Relaxed structures from a DFT study of the 30° Shockley partial in AlP (F-43m)

They can include metastable forms and reference structures, such as a clean host or a free molecule. Learned potentials proposed many of the starting structures, and made any amorphous part.

A clean dipole's atoms and cell (144 Al and 144 P atoms), relaxed in r2SCAN:
288
Lattice="20.8191 -18.9994 1.0379 19.5472 18.9994 -1.0838 0 0 7.7474" pbc="T T T"
Al 24.121 6.718 -0.356
P 24.086 9.091 -0.368
Al 12.873 9.857 -0.413
Al 26.309 9.902 -0.437
P 12.897 12.235 -0.397
P 26.302 12.267 -0.408
P 21.89 5.925 -0.303
Al 17.394 6.696 -0.309
P 17.373 9.068 -0.336
Al 19.613 9.868 -0.326
P 19.623 12.242 -0.303
Al 15.147 13.025 -0.32
Al 21.858 13.044 -0.324
P 21.901 15.42 -0.261
Al 17.451 16.206 -0.225
P 17.691 -0.412 0.05
Al 13.324 0.378 0.014
Al 19.909 0.391 -0.019
Al 17.854 -2.779 0.182
Al 24.59 -2.745 0.156
Al 15.69 -5.959 0.336
P 15.636 -3.585 0.285
P 29.21 -3.468 0.288
Al 29.201 -5.863 0.392
Al 11.218 -2.904 0.362
P 13.469 -6.762 0.475
Al 8.989 -5.981 0.586
P 8.991 -3.614 0.63
Al 31.483 -2.728 0.718
Al 9.203 0.399 0.664
P 36.021 -3.601 0.791
Al 4.584 -2.768 0.781
P 4.705 -0.39 0.909
P 38.427 -0.415 0.929
Al 2.489 0.415 0.961
Al 36.208 0.385 0.991
P 31.636 -0.371 1.087
Al 4.903 3.589 1.112
P 9.479 2.727 1.157
P 36.325 2.764 1.152
Al 31.907 3.608 1.298
P 31.931 5.973 1.333
Al 7.216 6.749 1.25
P 29.679 2.919 1.452
Al 11.764 3.458 1.491
P 11.746 5.853 1.467
Al 27.457 6.774 1.469
P 13.996 9.049 1.538
P 27.434 9.137 1.483
Al 25.204 13.062 1.546
Al 25.321 3.564 1.642
P 18.524 5.908 1.638
P 25.246 5.94 1.576
Al 13.997 6.668 1.569
Al 20.763 6.708 1.631
P 20.735 9.082 1.609
Al 16.242 9.851 1.597
Al 22.97 9.881 1.576
P 16.262 12.228 1.62
P 22.975 12.257 1.6
Al 18.504 13.03 1.64
P 16.35 2.738 1.695
P 23.099 2.768 1.712
Al 18.596 3.537 1.715
P 18.554 15.405 1.706
Al 20.792 16.219 1.688
P 27.626 -0.414 1.756
P 21.061 -0.405 1.909
Al 23.276 0.401 1.854
Al 16.505 0.38 1.951
P 23.473 -16.208 2.137
P 18.99 -3.573 2.116
P 25.737 -3.542 2.13
Al 21.217 -2.77 2.078
P 14.246 -0.42 2.082
Al 29.688 0.646 2.068
Al 19.006 -15.432 2.178
P 19.064 -13.057 2.236
P 25.784 -13.036 2.221
Al 21.299 -12.254 2.208
P 21.318 -9.88 2.225
Al 23.558 -9.081 2.226
P 23.546 -6.709 2.193
Al 19.052 -5.943 2.196
Al 25.79 -5.91 2.227
Al 14.489 -2.786 2.204
Al 27.981 -2.724 2.153
Al 14.617 -12.277 2.325
P 28.063 -9.87 2.296
Al 16.846 -9.113 2.274
P 16.825 -6.743 2.258
P 14.622 -9.915 2.353
Al 30.314 -9.088 2.409
P 30.33 -6.697 2.361
Al 12.318 -5.931 2.396
P 12.255 -3.522 2.399
Al 10.129 -9.11 2.477
P 10.105 -6.742 2.511
Al 32.592 -5.946 2.566
P 32.636 -3.572 2.641
Al 7.946 -2.788 2.611
P 5.704 -3.561 2.69
Al 34.906 -2.793 2.734
P 8.186 -0.408 2.684
Al 5.916 0.407 2.807
P 1.364 -0.401 2.875
P 35.097 -0.423 2.915
Al 39.514 0.398 2.885
Al 32.872 0.356 3.011
P 6.052 2.78 3.034
Al 35.21 3.55 3.106
Al 8.317 3.552 3.092
P 32.988 2.751 3.2
P 8.351 5.93 3.187
Al 30.812 6.756 3.285
P 10.622 9.079 3.331
Al 28.623 3.688 3.421
P 28.566 6.04 3.402
Al 10.61 6.689 3.369
Al 26.31 9.893 3.435
P 12.924 2.671 3.519
P 15.137 5.878 3.526
Al 24.121 6.721 3.515
P 17.37 9.06 3.537
P 24.085 9.092 3.505
Al 12.872 9.864 3.46
Al 19.611 9.864 3.547
P 12.892 12.243 3.479
P 26.298 12.258 3.469
Al 21.859 13.044 3.547
P 26.445 2.769 3.572
Al 15.189 3.503 3.606
Al 21.968 3.555 3.638
P 21.891 5.925 3.568
Al 17.386 6.685 3.565
P 19.623 12.239 3.569
Al 15.143 13.029 3.557
P 21.905 15.42 3.605
Al 26.585 0.381 3.727
P 19.74 2.755 3.664
Al 17.445 16.208 3.654
P 24.362 -0.394 3.825
Al 19.92 0.39 3.817
P 17.708 -0.419 3.858
P 22.347 -3.557 4.036
Al 17.855 -2.785 4.037
Al 24.584 -2.752 4.04
P 20.115 -16.223 4.105
Al 22.352 -15.415 4.08
P 22.42 -13.04 4.14
P 20.174 -6.725 4.139
Al 22.411 -5.927 4.123
P 15.637 -3.593 4.116
Al 13.199 0.365 4.1
P 15.718 -13.071 4.25
Al 17.947 -12.272 4.185
Al 24.661 -12.236 4.154
P 17.96 -9.896 4.207
P 24.693 -9.859 4.169
Al 20.193 -9.098 4.165
Al 26.941 -9.06 4.221
P 26.952 -6.676 4.183
Al 15.695 -5.964 4.192
P 29.221 -3.458 4.157
Al 13.491 -9.13 4.287
P 13.472 -6.766 4.28
Al 29.204 -5.858 4.265
P 11.253 -9.88 4.397
Al 8.985 -5.992 4.473
P 8.969 -3.629 4.543
Al 11.19 -2.899 4.462
Al 4.588 -2.763 4.641
Al 31.514 -2.756 4.581
P 36.013 -3.596 4.673
P 4.728 -0.383 4.716
Al 29.75 0.649 4.661
P 38.404 -0.413 4.818
Al 2.505 0.415 4.795
Al 9.081 0.418 4.754
Al 36.177 0.381 4.883
P 31.816 -0.429 4.98
P 36.318 2.759 5.027
Al 4.91 3.587 4.973
P 11.171 -0.586 5.131
P 9.442 2.76 5.053
Al 7.221 6.74 5.118
Al 31.931 3.62 5.159
P 31.939 5.984 5.201
P 29.721 2.911 5.336
P 11.738 5.866 5.343
Al 11.741 3.476 5.379
P 25.238 5.938 5.447
Al 13.994 6.671 5.441
Al 27.449 6.773 5.355
P 13.996 9.052 5.409
P 27.426 9.132 5.363
Al 25.19 13.048 5.419
Al 25.309 3.564 5.494
P 18.53 5.916 5.511
Al 20.768 6.71 5.503
P 20.735 9.081 5.483
Al 16.244 9.851 5.469
Al 22.968 9.876 5.45
P 16.266 12.228 5.49
P 22.964 12.249 5.475
Al 18.508 13.032 5.512
P 16.375 2.741 5.566
P 23.086 2.766 5.583
Al 18.609 3.548 5.586
P 18.565 15.407 5.576
Al 20.806 16.223 5.559
P 27.81 -0.347 5.66
Al 23.228 0.398 5.737
P 21.01 -0.405 5.789
Al 16.662 0.389 5.805
P 14.5 -0.456 5.908
P 23.479 -16.209 6.003
P 18.97 -3.567 5.992
P 25.765 -3.52 6.002
Al 21.2 -2.769 5.953
Al 28.013 -2.686 6.027
Al 19.001 -15.435 6.054
P 19.064 -13.059 6.111
P 25.787 -13.038 6.086
Al 21.299 -12.254 6.083
P 21.323 -9.879 6.099
Al 16.839 -9.103 6.149
Al 23.562 -9.076 6.101
P 16.81 -6.73 6.134
P 23.557 -6.702 6.067
Al 19.041 -5.938 6.071
Al 25.801 -5.894 6.101
Al 14.553 -2.831 6.073
Al 14.617 -12.252 6.198
P 14.607 -9.881 6.228
P 28.065 -9.878 6.168
P 30.328 -6.699 6.234
Al 30.315 -9.091 6.282
Al 12.372 -6.089 6.262
P 12.392 -3.76 6.258
Al 10.122 -9.128 6.354
P 10.113 -6.768 6.385
Al 32.588 -5.946 6.449
P 32.624 -3.572 6.536
Al 7.873 -2.792 6.49
P 5.656 -3.581 6.565
Al 34.892 -2.787 6.617
P 7.894 -0.406 6.605
P 1.407 -0.396 6.74
Al 5.735 0.439 6.708
Al 39.544 0.395 6.75
P 35.057 -0.414 6.819
Al 32.834 0.408 6.94
P 6.022 2.799 6.917
Al 8.299 3.563 6.982
Al 35.217 3.558 6.981
P 32.99 2.784 7.083
P 8.342 5.937 7.072
Al 10.606 6.688 7.249
Al 30.812 6.745 7.16
P 10.62 9.079 7.207
Al 28.599 3.639 7.275
P 28.572 6.003 7.269
P 11.218 -0.599 7.408
P 12.971 2.704 7.367
P 26.414 2.789 7.435
P 15.148 5.899 7.396
Al 26.606 0.425 7.542
P 19.739 2.755 7.543
Al 15.213 3.53 7.469
Al 21.97 3.555 7.516
P 24.386 -0.386 7.666
P 22.352 -3.553 7.901
P 20.121 -16.225 7.976
Al 22.358 -15.418 7.951
P 22.422 -13.043 8.013
Al 24.665 -12.243 8.026
P 24.694 -9.865 8.042
Al 20.195 -9.096 8.035
P 20.176 -6.723 8.006
Al 22.413 -5.923 7.992
P 15.72 -13.066 8.117
Al 17.949 -12.269 8.057
P 17.962 -9.894 8.075
Al 26.94 -9.064 8.092
P 26.949 -6.68 8.056
Al 13.489 -9.128 8.194
P 11.252 -9.889 8.275

A clean dipole's atoms and cell (142 Al and 142 P atoms), relaxed in r2SCAN:
284
Lattice="20.4005 -18.8171 1.0589 19.6876 18.8171 -1.174 0 0 7.7474" pbc="T T T"
P 10.671 9.055 -0.565
Al 26.351 9.596 -0.561
P 24.089 8.924 -0.45
Al 12.879 9.924 -0.462
P 26.347 11.989 -0.519
P 15.085 5.876 -0.377
Al 24.106 6.562 -0.413
P 17.357 9.019 -0.389
Al 19.614 9.765 -0.39
P 19.651 12.132 -0.385
Al 21.906 12.875 -0.418
Al 15.172 13.008 -0.394
P 21.988 15.241 -0.366
P 21.849 5.836 -0.339
Al 17.344 6.647 -0.34
Al 17.522 16.093 -0.321
P 19.627 2.739 -0.205
Al 21.89 3.476 -0.226
P 17.417 -0.378 -0.005
P 24.166 -0.415 0.025
Al 26.453 0.25 0.043
Al 19.675 0.383 -0.023
Al 12.805 0.256 0.051
P 15.385 -3.514 0.246
P 22.065 -3.523 0.165
Al 17.6 -2.73 0.163
Al 24.303 -2.75 0.192
P 26.645 -6.625 0.318
Al 15.432 -5.867 0.316
P 28.811 -3.364 0.327
P 13.192 -6.595 0.443
Al 28.857 -5.738 0.409
Al 11.019 -2.5 0.492
P 33.291 -6.479 0.593
Al 8.849 -5.95 0.574
P 8.905 -3.58 0.635
P 35.631 -3.443 0.722
Al 30.935 -2.372 0.652
Al 4.555 -2.821 0.757
P 38.135 -0.363 0.84
Al 9.503 0.14 0.756
P 4.832 -0.455 0.852
Al 2.598 0.361 0.916
Al 35.917 0.469 0.896
P 31.18 0.207 1
P 36.209 2.815 1.022
Al 5.023 3.5 1.086
Al 31.851 3.607 1.095
P 29.937 2.17 1.154
P 9.546 2.549 1.161
P 31.822 5.938 1.187
Al 7.33 6.622 1.236
Al 27.506 6.336 1.318
P 11.757 5.85 1.445
P 27.454 8.756 1.355
Al 25.251 12.798 1.436
Al 11.721 3.467 1.503
P 25.219 5.775 1.518
Al 13.978 6.697 1.54
P 20.727 8.979 1.547
P 13.991 9.091 1.489
Al 22.98 9.713 1.495
Al 16.249 9.826 1.541
P 23.002 12.077 1.508
P 16.283 12.198 1.544
Al 25.275 3.42 1.646
P 18.472 5.873 1.609
Al 20.73 6.616 1.594
Al 18.546 12.928 1.557
P 18.629 15.293 1.607
Al 20.898 16.045 1.584
P 16.236 2.75 1.688
P 23.012 2.701 1.723
Al 18.498 3.513 1.714
P 20.8 -0.39 1.934
Al 23.059 0.343 1.936
Al 16.282 0.401 1.914
P 14.018 -0.411 1.992
P 27.661 -0.275 2.014
P 23.175 -16.091 2.127
P 18.714 -3.506 2.109
Al 20.948 -2.741 2.086
Al 18.753 -15.256 2.159
P 25.482 -12.951 2.218
P 18.798 -12.898 2.22
Al 21.034 -12.135 2.2
P 21.043 -9.777 2.218
Al 23.281 -9.002 2.227
P 16.549 -6.631 2.249
P 23.264 -6.648 2.196
Al 18.781 -5.862 2.19
Al 25.502 -5.852 2.238
P 25.45 -3.509 2.154
Al 14.278 -2.748 2.182
Al 27.642 -2.558 2.218
Al 14.353 -12.083 2.296
P 27.756 -9.809 2.302
P 14.337 -9.726 2.339
Al 16.577 -8.982 2.262
Al 9.915 -9.095 2.446
Al 29.967 -8.939 2.41
P 29.98 -6.547 2.369
Al 12.08 -5.812 2.395
P 12.045 -3.408 2.411
P 9.921 -6.731 2.495
Al 32.167 -5.63 2.52
P 32.165 -3.168 2.585
Al 7.831 -2.815 2.595
P 5.621 -3.644 2.675
Al 34.512 -2.624 2.663
P 8.23 -0.478 2.686
P 1.439 -0.41 2.846
P 34.729 -0.275 2.828
Al 5.984 0.339 2.797
Al 39.3 0.401 2.783
Al 32.553 0.663 2.929
P 6.134 2.697 3.019
P 32.966 2.947 3.025
Al 35.175 3.651 2.969
Al 8.412 3.387 3.096
Al 30.689 6.61 3.137
Al 28.673 2.931 3.154
P 28.627 5.45 3.222
P 8.438 5.787 3.181
P 10.671 9.055 3.309
Al 26.351 9.596 3.312
Al 10.643 6.663 3.353
P 24.089 8.924 3.423
Al 12.879 9.924 3.412
P 26.347 11.989 3.355
P 12.83 2.626 3.502
P 21.849 5.836 3.535
P 15.085 5.876 3.497
Al 17.344 6.647 3.534
Al 24.106 6.561 3.46
P 17.357 9.019 3.485
Al 19.614 9.765 3.484
P 19.651 12.132 3.489
Al 21.906 12.875 3.456
Al 15.172 13.008 3.479
P 21.988 15.241 3.508
P 26.376 2.617 3.583
Al 15.082 3.49 3.597
Al 21.89 3.476 3.648
Al 17.522 16.093 3.553
P 19.627 2.738 3.669
P 17.417 -0.378 3.869
P 24.166 -0.415 3.898
Al 26.453 0.25 3.917
Al 12.805 0.257 3.924
Al 19.675 0.383 3.851
P 22.065 -3.523 4.039
Al 17.6 -2.73 4.036
P 19.833 -16.058 4.087
Al 22.075 -15.293 4.071
P 22.137 -12.93 4.133
P 19.9 -6.637 4.13
Al 22.137 -5.871 4.123
P 15.385 -3.514 4.119
Al 24.303 -2.75 4.066
P 15.476 -12.826 4.219
Al 17.709 -12.094 4.166
Al 24.376 -12.15 4.154
P 24.402 -9.786 4.169
P 17.697 -9.746 4.192
Al 19.932 -8.989 4.156
Al 26.642 -8.996 4.226
P 26.645 -6.625 4.192
Al 15.432 -5.867 4.19
P 28.811 -3.364 4.201
Al 13.211 -8.974 4.289
P 13.192 -6.595 4.316
Al 28.857 -5.738 4.283
P 11.017 -9.843 4.368
Al 8.849 -5.95 4.448
Al 11.018 -2.5 4.366
P 33.291 -6.479 4.467
P 8.905 -3.58 4.509
Al 30.935 -2.372 4.526
P 35.631 -3.442 4.596
Al 4.555 -2.821 4.631
Al 9.503 0.14 4.63
P 4.832 -0.455 4.725
P 38.135 -0.363 4.714
Al 2.598 0.361 4.79
Al 35.917 0.469 4.77
P 31.181 0.207 4.873
P 36.209 2.815 4.896
P 29.939 2.171 5.027
P 9.546 2.549 5.035
Al 5.023 3.5 4.959
Al 31.853 3.607 4.969
P 31.822 5.938 5.06
Al 7.33 6.622 5.109
Al 27.505 6.336 5.192
P 27.454 8.756 5.229
P 11.757 5.85 5.319
Al 25.251 12.798 5.31
Al 11.721 3.467 5.376
P 25.219 5.775 5.391
Al 13.978 6.697 5.413
P 20.727 8.979 5.42
P 13.991 9.091 5.363
Al 22.98 9.713 5.369
Al 16.249 9.826 5.415
P 23.002 12.077 5.382
P 16.283 12.198 5.418
Al 18.546 12.928 5.43
Al 25.275 3.42 5.52
P 18.471 5.873 5.482
Al 20.73 6.616 5.468
P 18.629 15.293 5.481
Al 20.899 16.045 5.458
P 16.236 2.75 5.562
P 23.012 2.7 5.596
Al 18.498 3.513 5.588
P 20.799 -0.39 5.808
Al 23.058 0.343 5.81
Al 16.282 0.401 5.788
P 14.018 -0.411 5.866
P 27.662 -0.275 5.888
P 23.175 -16.091 6.001
Al 18.753 -15.256 6.032
P 18.714 -3.506 5.982
P 25.45 -3.509 6.028
Al 20.948 -2.741 5.96
P 25.482 -12.951 6.091
P 18.798 -12.898 6.094
Al 21.034 -12.136 6.074
P 21.043 -9.777 6.092
Al 16.577 -8.982 6.135
Al 23.281 -9.002 6.1
P 16.549 -6.631 6.122
P 23.264 -6.648 6.069
Al 18.781 -5.862 6.064
Al 25.502 -5.852 6.111
Al 14.278 -2.748 6.055
Al 27.642 -2.558 6.092
Al 14.353 -12.083 6.169
P 27.756 -9.809 6.175
P 14.337 -9.726 6.213
P 29.98 -6.547 6.243
Al 9.915 -9.095 6.32
Al 29.967 -8.939 6.284
Al 12.08 -5.812 6.269
P 12.045 -3.408 6.285
P 9.921 -6.731 6.368
Al 32.167 -5.629 6.394
P 5.621 -3.644 6.548
P 32.165 -3.167 6.459
Al 7.831 -2.815 6.468
Al 34.512 -2.624 6.536
P 8.23 -0.478 6.56
P 1.439 -0.41 6.72
P 34.729 -0.275 6.702
Al 5.984 0.339 6.671
Al 39.3 0.401 6.657
Al 32.553 0.664 6.803
Al 35.176 3.651 6.843
P 6.134 2.697 6.893
P 32.966 2.947 6.899
Al 28.674 2.931 7.027
Al 8.412 3.387 6.97
Al 30.689 6.61 7.012
P 28.627 5.45 7.096
P 8.438 5.787 7.055
Al 10.643 6.663 7.226
P 12.83 2.626 7.376
P 26.376 2.618 7.456
Al 15.082 3.49 7.471
Al 22.075 -15.293 7.945
P 19.833 -16.058 7.96
P 22.137 -12.93 8.006
Al 24.376 -12.15 8.027
Al 17.709 -12.094 8.039
P 24.402 -9.786 8.043
Al 19.932 -8.989 8.03
P 19.9 -6.637 8.004
Al 22.137 -5.871 7.996
P 15.476 -12.826 8.092
P 17.697 -9.746 8.065
Al 26.642 -8.996 8.1
P 11.017 -9.843 8.241
Al 13.211 -8.974 8.163

The stacking fault alone (6 Al and 6 P atoms), relaxed in r2SCAN:
12
Lattice="3.3547 0 1.9368 -1.1182 18.997 -1.9368 0 0 3.8737" pbc="T T T"
Al 1.677 6.729 0.968
P 1.677 9.102 0.968
Al -0.559 13.055 0.968
P -0.559 15.427 0.968
Al 1.677 16.223 0.968
P 1.677 18.602 0.968
Al 0.559 0.4 2.905
P 0.559 2.779 2.905
Al 2.795 3.567 2.905
P 2.795 5.94 2.905
Al 0.559 9.892 2.905
P 0.559 12.265 2.905

A clean dipole's atoms and cell (144 Al and 144 P atoms), relaxed in r2SCAN:
288
Lattice="20.7063 -18.9868 0.9225 19.6411 18.9868 -0.8456 0 0 7.7474" pbc="T T T"
P 12.065 9.084 -0.362
Al 27.742 9.869 -0.304
P 16.599 5.922 -0.198
P 23.321 5.913 -0.171
Al 18.842 6.704 -0.167
Al 25.551 6.698 -0.225
P 18.815 9.074 -0.18
P 25.519 9.068 -0.227
Al 14.319 9.866 -0.246
Al 21.053 9.859 -0.176
P 14.345 12.241 -0.221
Al 23.286 13.017 -0.171
Al 23.39 3.543 -0.115
Al 16.667 3.556 -0.133
P 21.054 12.23 -0.141
Al 16.595 13.029 -0.148
P 16.66 15.401 -0.06
P 23.308 15.389 -0.097
Al 14.693 0.403 0.039
Al 21.28 0.385 0.027
Al 18.909 16.206 -0.04
P 12.531 -0.445 0.128
Al 25.948 -2.759 0.216
Al 12.555 -2.821 0.274
P 28.295 -6.704 0.369
Al 10.359 -6.081 0.45
P 30.561 -3.471 0.361
Al 30.541 -5.865 0.457
P 10.395 -3.754 0.455
P 8.1 -6.761 0.572
Al 5.881 -2.795 0.684
Al 32.831 -2.721 0.793
P 5.932 -0.411 0.817
Al 3.774 0.428 0.923
P 39.81 -0.405 1.026
Al 37.589 0.395 1.089
P 33.004 -0.366 1.178
P 4.087 2.784 1.162
Al 6.362 3.553 1.226
P 6.419 5.925 1.327
Al 33.314 3.614 1.417
P 33.352 5.978 1.456
Al 8.68 6.688 1.501
P 9.253 -0.593 1.615
P 11.029 2.715 1.609
P 31.087 2.921 1.571
P 13.214 5.919 1.649
Al 28.884 6.758 1.599
P 28.869 9.119 1.617
Al 10.942 9.901 1.554
Al 13.269 3.548 1.722
P 26.673 5.925 1.706
Al 15.463 6.706 1.726
P 15.448 9.078 1.703
Al 24.403 9.854 1.718
P 24.397 12.225 1.749
P 29.004 -0.418 1.85
P 17.796 2.759 1.825
P 24.511 2.756 1.826
Al 20.033 3.545 1.836
Al 26.733 3.551 1.76
P 19.965 5.915 1.777
Al 22.201 6.7 1.766
P 22.171 9.07 1.757
Al 17.693 9.864 1.755
P 17.709 12.237 1.79
Al 19.949 13.028 1.806
Al 24.647 0.387 1.935
P 20.002 15.401 1.89
Al 22.238 16.205 1.867
P 15.719 -0.399 2.029
P 22.422 -0.407 1.967
Al 11.358 0.385 1.983
Al 17.942 0.394 1.981
P 18.092 -16.216 2.128
Al 20.324 -15.417 2.09
P 20.327 -3.56 2.103
Al 15.851 -2.769 2.134
Al 22.563 -2.773 2.106
P 20.391 -13.044 2.166
Al 22.631 -12.254 2.175
Al 15.937 -12.237 2.225
P 15.941 -9.869 2.25
P 22.655 -9.881 2.202
Al 18.173 -9.085 2.205
Al 24.899 -9.095 2.244
P 18.151 -6.715 2.189
P 24.892 -6.722 2.215
Al 20.386 -5.929 2.171
P 13.633 -3.572 2.232
P 27.095 -3.557 2.191
Al 29.336 -2.732 2.228
Al 31.063 0.645 2.171
Al 13.675 -5.945 2.27
Al 27.137 -5.927 2.283
Al 9.224 -2.899 2.306
P 29.408 -9.909 2.381
Al 11.468 -9.111 2.378
P 11.454 -6.747 2.41
P 31.668 -6.696 2.425
Al 6.981 -5.98 2.519
Al 33.928 -5.936 2.628
P 6.997 -3.614 2.571
Al 7.242 0.396 2.626
P 33.982 -3.563 2.713
Al 36.251 -2.781 2.806
P 2.748 -0.406 2.871
Al 0.536 0.403 2.926
P 36.466 -0.413 3.003
Al 34.244 0.365 3.102
P 7.543 2.718 3.147
P 34.392 2.757 3.319
Al 32.239 6.745 3.413
Al 9.824 3.463 3.482
Al 30.032 3.679 3.543
P 9.818 5.857 3.465
P 29.992 6.029 3.531
P 12.065 9.081 3.513
Al 12.063 6.694 3.564
Al 25.555 6.71 3.646
P 25.525 9.081 3.645
Al 14.317 9.87 3.629
Al 27.751 9.883 3.567
P 14.405 2.754 3.697
P 27.854 2.758 3.688
Al 16.656 3.543 3.745
P 16.594 5.914 3.677
P 23.325 5.917 3.701
Al 18.838 6.701 3.708
P 18.817 9.073 3.693
Al 21.056 9.862 3.698
P 14.337 12.247 3.655
P 21.067 12.236 3.732
Al 16.588 13.03 3.729
Al 23.301 13.028 3.702
Al 27.963 0.371 3.821
P 21.162 2.756 3.78
Al 23.389 3.547 3.755
P 16.643 15.402 3.821
P 23.358 15.407 3.775
Al 18.891 16.204 3.837
P 19.085 -0.404 3.911
P 25.739 -0.407 3.902
Al 14.537 0.393 3.933
Al 21.303 0.388 3.892
P 21.432 -16.21 4.021
Al 23.678 -15.413 4.029
Al 19.203 -2.772 4.032
P 12.277 -0.409 4.048
Al 16.972 -15.424 4.078
P 17.039 -13.046 4.147
P 23.751 -13.041 4.114
Al 19.271 -12.253 4.111
P 19.289 -9.878 4.139
Al 21.527 -9.091 4.135
P 21.512 -6.719 4.116
Al 17.032 -5.933 4.128
Al 23.754 -5.934 4.139
P 16.979 -3.564 4.065
P 23.698 -3.565 4.064
Al 25.939 -2.766 4.097
Al 26.001 -12.255 4.177
P 26.034 -9.878 4.193
Al 14.826 -9.093 4.199
P 14.806 -6.726 4.19
P 28.298 -6.698 4.243
P 30.574 -3.46 4.23
Al 12.491 -2.776 4.153
P 12.601 -9.885 4.284
Al 28.285 -9.086 4.294
Al 10.305 -5.92 4.331
Al 30.545 -5.859 4.329
P 10.256 -3.512 4.343
P 8.093 -6.737 4.445
Al 5.957 -2.791 4.552
P 6.226 -0.415 4.643
Al 32.866 -2.749 4.656
Al 3.96 0.395 4.769
Al 31.126 0.644 4.764
P 39.748 -0.407 4.911
Al 37.532 0.397 4.979
P 4.119 2.765 5.027
P 33.194 -0.427 5.071
Al 6.382 3.542 5.083
P 6.428 5.918 5.189
Al 33.337 3.62 5.282
P 33.36 5.982 5.334
Al 8.684 6.688 5.367
Al 10.942 9.902 5.426
P 10.983 2.685 5.509
P 31.129 2.901 5.457
P 13.202 5.9 5.526
Al 28.879 6.766 5.482
P 28.866 9.124 5.492
Al 13.245 3.523 5.606
Al 26.724 3.554 5.611
P 19.967 5.914 5.649
P 26.669 5.928 5.576
Al 15.455 6.697 5.599
Al 22.202 6.698 5.638
P 15.445 9.071 5.574
P 22.17 9.068 5.63
Al 17.691 9.86 5.627
Al 24.402 9.85 5.592
P 24.392 12.219 5.628
P 17.801 2.759 5.696
P 24.503 2.757 5.696
Al 20.037 3.545 5.708
P 17.71 12.233 5.66
Al 19.95 13.027 5.675
Al 22.243 16.209 5.725
P 15.737 -0.406 5.839
P 29.183 -0.355 5.754
Al 17.955 0.393 5.823
Al 24.618 0.387 5.82
P 20.007 15.401 5.753
P 22.401 -0.41 5.85
P 18.077 -16.215 6.002
Al 20.312 -15.415 5.965
P 20.387 -13.042 6.041
Al 22.626 -12.247 6.049
Al 20.384 -5.931 6.048
P 20.324 -3.561 5.984
Al 15.851 -2.774 5.99
Al 22.558 -2.775 5.983
Al 15.943 -12.234 6.099
P 15.943 -9.866 6.13
P 22.656 -9.874 6.075
Al 18.174 -9.084 6.082
Al 24.902 -9.087 6.119
P 18.15 -6.714 6.068
P 24.9 -6.713 6.089
Al 13.678 -5.951 6.126
P 13.635 -3.581 6.063
P 27.12 -3.537 6.062
Al 29.366 -2.696 6.101
Al 11.235 0.375 6.068
Al 11.467 -9.115 6.219
P 11.456 -6.753 6.215
Al 27.147 -5.913 6.156
P 29.409 -9.91 6.252
P 31.665 -6.695 6.298
Al 6.976 -5.991 6.405
Al 9.195 -2.894 6.407
Al 33.924 -5.934 6.511
P 6.975 -3.63 6.484
P 33.971 -3.561 6.61
Al 36.238 -2.774 6.691
P 2.773 -0.398 6.673
Al 7.117 0.418 6.716
Al 0.553 0.404 6.754
P 36.428 -0.404 6.916
Al 34.207 0.415 7.038
P 7.504 2.754 7.044
P 9.205 -0.584 7.085
P 34.396 2.787 7.205
P 9.811 5.871 7.341
Al 32.233 6.755 7.286
Al 9.8 3.482 7.37
Al 30.009 3.634 7.393
P 29.998 5.998 7.395
Al 12.06 6.697 7.438
Al 27.986 0.416 7.638
P 14.429 2.757 7.567
P 27.824 2.781 7.552
P 25.766 -0.398 7.749
P 21.16 2.753 7.657
P 19.051 -0.401 7.792
P 21.438 -16.211 7.885
Al 23.685 -15.415 7.889
P 16.96 -3.557 7.941
P 23.707 -3.56 7.935
Al 19.19 -2.769 7.907
Al 16.98 -15.417 7.959
P 17.042 -13.041 8.024
P 23.753 -13.043 7.979
Al 19.274 -12.25 7.987
Al 26.005 -12.265 8.044
P 19.293 -9.877 8.013
Al 21.53 -9.089 8.01
P 21.517 -6.717 7.99
Al 17.021 -5.929 8.003
Al 23.758 -5.93 8.012
P 26.035 -9.885 8.064
Al 14.815 -9.087 8.073
P 14.79 -6.716 8.067
P 12.582 -9.862 8.159
Al 28.285 -9.091 8.166
